Relaxed structures from a DFT study of gaseous POBr2; name: dibromooxophosphorus

They can include metastable forms and fragments. An ion may have rearranged or come apart. Learned potentials proposed many of the starting structures.

The neutral form of POBr2 (2 Br, 1 O and 1 P atoms, doublet), relaxed in ωB97X-D3(BJ):
4
pbc="F F F"
P -0.27 -0.407 0.118
O -1.248 0.177 1.041
Br -0.305 0.435 -1.91
Br 1.823 -0.205 0.751

The cation of POBr2 (2 Br, 1 O and 1 P atoms, charge +1, singlet), relaxed in ωB97X-D3(BJ):
4
pbc="F F F"
P -0.15 0.052 0.136
O -1.182 0.407 1.071
Br -0.416 0.084 -1.917
Br 1.748 -0.543 0.711

The anion of POBr2 (2 Br, 1 O and 1 P atoms, charge -1, singlet), relaxed in ωB97X-D3(BJ):
4
pbc="F F F"
P -0.384 -0.618 0.15
O -1.247 0.224 1.006
Br -0.248 0.521 -1.969
Br 1.879 -0.127 0.812
